Relaxed structures: P63mc CuI(0001)A on P63/mmc WS2(0001)

4 cells of CuI(0001)A on 7 of WS2(0001), with [1-210] along [5-4-10]; the film is strained by −0.6% and −0.6% in the plane and +0.6% along its normal. The learned potential PET-MAD placed the film on the substrate, for up to three pairs of terminations. DFT then relaxed up to 6 Å on each side of the interface, with the rest of the substrate held and the rest of the film rigid, and the same atoms of each slab alone.

The interface (28 Cu, 28 I, 56 S and 28 W atoms), relaxed in r2SCAN+rVV10:
140
Lattice="-1.5837 8.2292 0 -6.3348 -5.4861 0 0 0 60.48" pbc="T T F"
S -6.334 -1.83 7.17
S -3.166 -1.83 7.17
S -4.75 0.913 7.17
S -1.583 0.913 7.17
S -6.334 3.656 7.17
S -3.166 3.656 7.17
S -1.583 6.4 7.17
W -6.335 -3.659 8.732
W -4.752 -0.916 8.732
W -1.584 -0.916 8.732
W -6.335 1.827 8.732
W -3.168 1.827 8.732
W -4.752 4.57 8.732
W -1.584 4.57 8.732
S -6.335 -1.829 10.294
S -3.167 -1.829 10.294
S -4.751 0.914 10.294
S -1.584 0.914 10.294
S -6.335 3.657 10.294
S -3.167 3.657 10.294
S -1.584 6.4 10.294
S -6.335 -3.657 13.347
S -4.751 -0.914 13.347
S -1.584 -0.914 13.347
S -6.335 1.829 13.347
S -3.167 1.829 13.347
S -4.751 4.572 13.347
S -1.584 4.572 13.347
W -6.335 -1.829 14.908
W -3.167 -1.829 14.908
W -4.751 0.914 14.908
W -1.584 0.914 14.908
W -6.335 3.657 14.908
W -3.167 3.657 14.908
W -1.584 6.401 14.908
S -6.335 -3.657 16.47
S -4.751 -0.914 16.47
S -1.584 -0.914 16.47
S -6.335 1.829 16.47
S -3.167 1.829 16.47
S -4.751 4.572 16.47
S -1.584 4.572 16.47
S -6.335 -1.829 19.556
S -3.167 -1.829 19.556
S -4.751 0.914 19.556
S -1.584 0.914 19.556
S -6.335 3.657 19.556
S -3.167 3.657 19.556
S -1.584 6.401 19.556
W -6.335 -3.657 21.118
W -4.751 -0.914 21.118
W -1.584 -0.914 21.118
W -6.335 1.829 21.118
W -3.167 1.829 21.118
W -4.751 4.572 21.118
W -1.584 4.572 21.118
S -6.335 -1.829 22.68
S -3.167 -1.829 22.68
S -4.751 0.914 22.68
S -1.584 0.914 22.68
S -6.335 3.657 22.68
S -3.167 3.657 22.68
S -1.584 6.401 22.68
S -4.74 -0.919 25.732
S -1.555 -0.91 25.75
S -4.726 4.556 25.743
S -6.318 -3.673 25.751
S -6.323 1.819 25.761
S -3.149 1.827 25.768
S -1.572 4.571 25.758
W -6.319 -1.841 27.304
W -3.148 -1.833 27.289
W -4.738 0.903 27.314
W -1.567 0.911 27.328
W -6.311 3.65 27.316
W -3.146 3.656 27.328
W -1.569 6.392 27.33
S -4.735 -0.938 28.844
S -6.303 -3.665 28.876
S -1.584 -0.918 28.875
S -6.312 1.814 28.902
S -3.174 1.825 28.911
S -4.729 4.588 28.859
S -1.543 4.565 28.905
Cu -6.15 1.664 31.185
Cu -3.547 1.987 31.178
Cu -6.949 -0.729 31.514
I -4.428 -0.32 32.168
I -1.175 2.364 32.168
I -5.15 3.837 32.169
I -2.177 6.642 32.189
Cu -4.41 -0.292 34.736
Cu -1.242 2.448 34.725
Cu -5.189 3.762 34.717
Cu -2.013 6.552 34.737
I -2.83 -2.152 35.642
I -5.985 -4.875 35.661
I -6.782 -0.767 35.66
I -3.599 1.967 35.668
Cu -5.983 -4.889 38.232
Cu -2.815 -2.147 38.232
Cu -6.775 -0.775 38.232
Cu -3.607 1.968 38.232
I -4.398 -0.317 39.155
I -1.231 2.426 39.155
I -5.19 3.798 39.155
I -2.023 6.541 39.155
Cu -4.397 -0.317 41.735
Cu -1.23 2.426 41.735
Cu -5.189 3.798 41.735
Cu -2.022 6.541 41.735
I -5.982 -4.888 42.657
I -2.815 -2.145 42.657
I -6.774 -0.774 42.657
I -3.606 1.969 42.657
Cu -5.983 -4.889 45.236
Cu -2.815 -2.147 45.236
Cu -6.775 -0.775 45.236
Cu -3.607 1.968 45.236
I -4.398 -0.317 46.159
I -1.231 2.426 46.159
I -5.19 3.798 46.159
I -2.023 6.541 46.159
Cu -4.397 -0.317 48.739
Cu -1.23 2.426 48.739
Cu -5.189 3.798 48.739
Cu -2.022 6.541 48.739
I -3.618 1.965 49.634
I -5.983 -4.886 49.658
I -2.812 -2.149 49.666
I -6.768 -0.742 49.665
Cu -6.373 1.021 51.708
Cu -3.912 1.791 52.216
Cu -6.074 -5.074 52.308
Cu -2.935 -2.297 52.259
Cu -6.908 -1.035 53.123
I -1.445 2.142 53.198
I -5.308 3.681 53.225
I -4.471 -0.465 53.316
I -2.203 6.423 53.289

The strained slab of P63mc CuI(0001)A alone (28 Cu and 28 I atoms), relaxed in r2SCAN+rVV10:
56
Lattice="-1.5837 8.2292 0 -6.3348 -5.4861 0 0 0 34.56" pbc="T T F"
I -5.468 4.294 6.631
I -2.421 6.929 6.623
I -1.401 2.651 6.707
I -4.571 -0.092 6.821
Cu -7.132 -0.416 7.234
Cu -3.879 2.398 7.238
Cu -6.321 1.947 7.305
Cu -5.177 3.653 9.107
Cu -1.844 6.536 9.101
Cu -1.214 2.436 9.252
Cu -4.279 -0.425 9.377
I -5.971 -4.876 10.246
I -2.706 -2.243 10.236
I -6.727 -0.779 10.277
I -3.585 1.943 10.278
Cu -5.967 -4.892 12.838
Cu -2.799 -2.149 12.838
Cu -6.758 -0.777 12.838
Cu -3.591 1.966 12.838
I -4.382 -0.319 13.762
I -1.215 2.424 13.762
I -5.174 3.796 13.762
I -2.007 6.539 13.762
Cu -4.381 -0.319 16.341
Cu -1.214 2.424 16.341
Cu -5.173 3.796 16.341
Cu -2.006 6.539 16.341
I -5.966 -4.89 17.264
I -2.798 -2.147 17.264
I -6.758 -0.776 17.264
I -3.59 1.967 17.264
Cu -5.967 -4.892 19.842
Cu -2.799 -2.149 19.842
Cu -6.758 -0.777 19.842
Cu -3.591 1.966 19.842
I -4.382 -0.319 20.766
I -1.215 2.424 20.766
I -5.174 3.796 20.766
I -2.007 6.539 20.766
Cu -4.381 -0.319 23.345
Cu -1.214 2.424 23.345
Cu -5.173 3.796 23.345
Cu -2.006 6.539 23.345
I -3.602 1.963 24.241
I -5.967 -4.888 24.265
I -2.796 -2.151 24.272
I -6.752 -0.744 24.271
Cu -6.357 1.019 26.315
Cu -3.896 1.789 26.823
Cu -6.058 -5.077 26.915
Cu -2.919 -2.299 26.866
Cu -6.892 -1.037 27.729
I -1.429 2.139 27.805
I -5.292 3.679 27.832
I -4.455 -0.467 27.923
I -2.187 6.421 27.895

The interface (28 Cu, 28 I, 56 S and 28 W atoms), relaxed in r2SCAN+rVV10:
140
Lattice="-1.5837 8.2292 0 -6.3348 -5.4861 0 0 0 64" pbc="T T F"
S -6.334 -1.83 7.293
S -3.166 -1.83 7.293
S -4.75 0.913 7.293
S -1.583 0.913 7.293
S -6.334 3.656 7.293
S -3.166 3.656 7.293
S -1.583 6.4 7.293
W -6.335 -3.659 8.854
W -4.752 -0.916 8.854
W -1.584 -0.916 8.854
W -6.335 1.827 8.854
W -3.168 1.827 8.854
W -4.752 4.57 8.854
W -1.584 4.57 8.854
S -6.335 -1.829 10.416
S -3.167 -1.829 10.416
S -4.751 0.914 10.416
S -1.584 0.914 10.416
S -6.335 3.657 10.416
S -3.167 3.657 10.416
S -1.584 6.4 10.416
S -6.335 -3.657 13.469
S -4.751 -0.914 13.469
S -1.584 -0.914 13.469
S -6.335 1.829 13.469
S -3.167 1.829 13.469
S -4.751 4.572 13.469
S -1.584 4.572 13.469
W -6.335 -1.829 15.031
W -3.167 -1.829 15.031
W -4.751 0.914 15.031
W -1.584 0.914 15.031
W -6.335 3.657 15.031
W -3.167 3.657 15.031
W -1.584 6.401 15.031
S -6.335 -3.657 16.593
S -4.751 -0.914 16.593
S -1.584 -0.914 16.593
S -6.335 1.829 16.593
S -3.167 1.829 16.593
S -4.751 4.572 16.593
S -1.584 4.572 16.593
S -6.335 -1.829 19.679
S -3.167 -1.829 19.679
S -4.751 0.914 19.679
S -1.584 0.914 19.679
S -6.335 3.657 19.679
S -3.167 3.657 19.679
S -1.584 6.401 19.679
W -6.335 -3.657 21.241
W -4.751 -0.914 21.241
W -1.584 -0.914 21.241
W -6.335 1.829 21.241
W -3.167 1.829 21.241
W -4.751 4.572 21.241
W -1.584 4.572 21.241
S -6.335 -1.829 22.802
S -3.167 -1.829 22.802
S -4.751 0.914 22.802
S -1.584 0.914 22.802
S -6.335 3.657 22.802
S -3.167 3.657 22.802
S -1.584 6.401 22.802
S -6.348 -3.657 25.867
S -4.762 -0.912 25.872
S -1.597 -0.914 25.869
S -6.347 1.825 25.871
S -3.183 1.83 25.871
S -4.764 4.572 25.868
S -1.597 4.572 25.869
W -6.346 -1.83 27.43
W -3.18 -1.83 27.434
W -4.764 0.914 27.437
W -1.597 0.916 27.43
W -6.35 3.655 27.429
W -3.181 3.657 27.434
W -1.597 6.4 27.434
S -6.348 -3.657 28.995
S -4.763 -0.916 29
S -1.597 -0.907 28.991
S -6.35 1.829 28.999
S -3.179 1.831 29
S -4.771 4.568 28.988
S -1.592 4.569 28.992
I -3.255 5.474 32.129
Cu -3.38 5.463 34.537
I -6.505 -3.59 35.405
I -4.171 3.148 35.37
I -3.316 -0.897 35.526
I -7.343 0.499 35.537
Cu -5.703 -1.278 36.398
Cu -2.52 1.459 36.405
Cu -6.513 2.841 36.405
Cu -0.393 1.251 37.914
Cu -4.327 2.692 37.892
Cu -3.6 -1.487 37.989
Cu -1.148 5.346 37.996
I -5.912 -1.884 39.093
I -2.745 0.859 39.093
I -6.704 2.231 39.093
I -3.537 4.974 39.093
Cu -5.913 -1.885 41.672
Cu -2.746 0.858 41.672
Cu -6.705 2.229 41.672
Cu -3.538 4.973 41.672
I -3.537 -1.427 42.595
I -0.369 1.316 42.595
I -4.329 2.688 42.595
I -1.161 5.431 42.595
Cu -3.536 -1.427 45.175
Cu -0.368 1.316 45.175
Cu -4.328 2.688 45.175
Cu -1.16 5.431 45.175
I -5.912 -1.884 46.097
I -2.745 0.859 46.097
I -6.704 2.231 46.097
I -3.537 4.974 46.097
Cu -5.913 -1.885 48.676
Cu -2.746 0.858 48.676
Cu -6.705 2.229 48.676
Cu -3.538 4.973 48.676
I -3.537 -1.427 49.599
I -0.369 1.316 49.599
I -4.329 2.688 49.599
I -1.161 5.431 49.599
Cu -3.541 -1.423 52.17
Cu -0.363 1.328 52.17
Cu -4.323 2.691 52.205
Cu -1.151 5.428 52.17
I -5.911 -1.881 53.086
I -2.732 0.848 53.098
I -6.719 2.23 53.094
I -3.53 4.993 53.095
Cu -2.138 0.177 55.511
Cu -7.58 2.065 55.504
Cu -3.227 5.83 55.506
Cu -5.901 -1.873 55.647
I -3.611 -1.442 56.77
I -0.323 1.407 56.77
I -1.092 5.374 56.773

The strained slab of P63mc CuI(0001)A alone (28 Cu and 28 I atoms), relaxed in r2SCAN+rVV10:
56
Lattice="-1.5837 8.2292 0 -6.3348 -5.4861 0 0 0 38.4" pbc="T T F"
I -3.222 5.197 6.817
Cu -3.398 5.485 9.203
I -6.512 -3.591 10.236
I -4.173 3.163 10.197
I -3.302 -0.92 10.327
I -7.375 0.49 10.344
Cu -5.703 -1.266 11.205
Cu -2.536 1.454 11.216
Cu -6.518 2.823 11.213
Cu -0.396 1.247 12.734
Cu -4.332 2.693 12.711
Cu -3.599 -1.487 12.797
Cu -1.15 5.348 12.806
I -5.913 -1.877 13.91
I -2.746 0.866 13.91
I -6.705 2.237 13.91
I -3.538 4.98 13.91
Cu -5.914 -1.879 16.489
Cu -2.747 0.864 16.489
Cu -6.706 2.236 16.489
Cu -3.538 4.979 16.489
I -3.538 -1.421 17.412
I -0.37 1.323 17.412
I -4.33 2.694 17.412
I -1.162 5.437 17.412
Cu -3.537 -1.42 19.992
Cu -0.369 1.323 19.992
Cu -4.328 2.694 19.992
Cu -1.161 5.437 19.992
I -5.913 -1.877 20.914
I -2.746 0.866 20.914
I -6.705 2.237 20.914
I -3.538 4.98 20.914
Cu -5.914 -1.879 23.492
Cu -2.747 0.864 23.492
Cu -6.706 2.236 23.492
Cu -3.538 4.979 23.492
I -3.538 -1.421 24.416
I -0.37 1.323 24.416
I -4.33 2.694 24.416
I -1.162 5.437 24.416
Cu -3.542 -1.417 26.987
Cu -0.364 1.334 26.987
Cu -4.324 2.698 27.022
Cu -1.152 5.434 26.987
I -5.912 -1.875 27.903
I -2.733 0.854 27.915
I -6.72 2.236 27.91
I -3.531 4.999 27.912
Cu -2.139 0.184 30.327
Cu -7.581 2.071 30.321
Cu -3.227 5.837 30.323
Cu -5.901 -1.867 30.463
I -3.612 -1.436 31.587
I -0.324 1.414 31.586
I -1.093 5.381 31.589
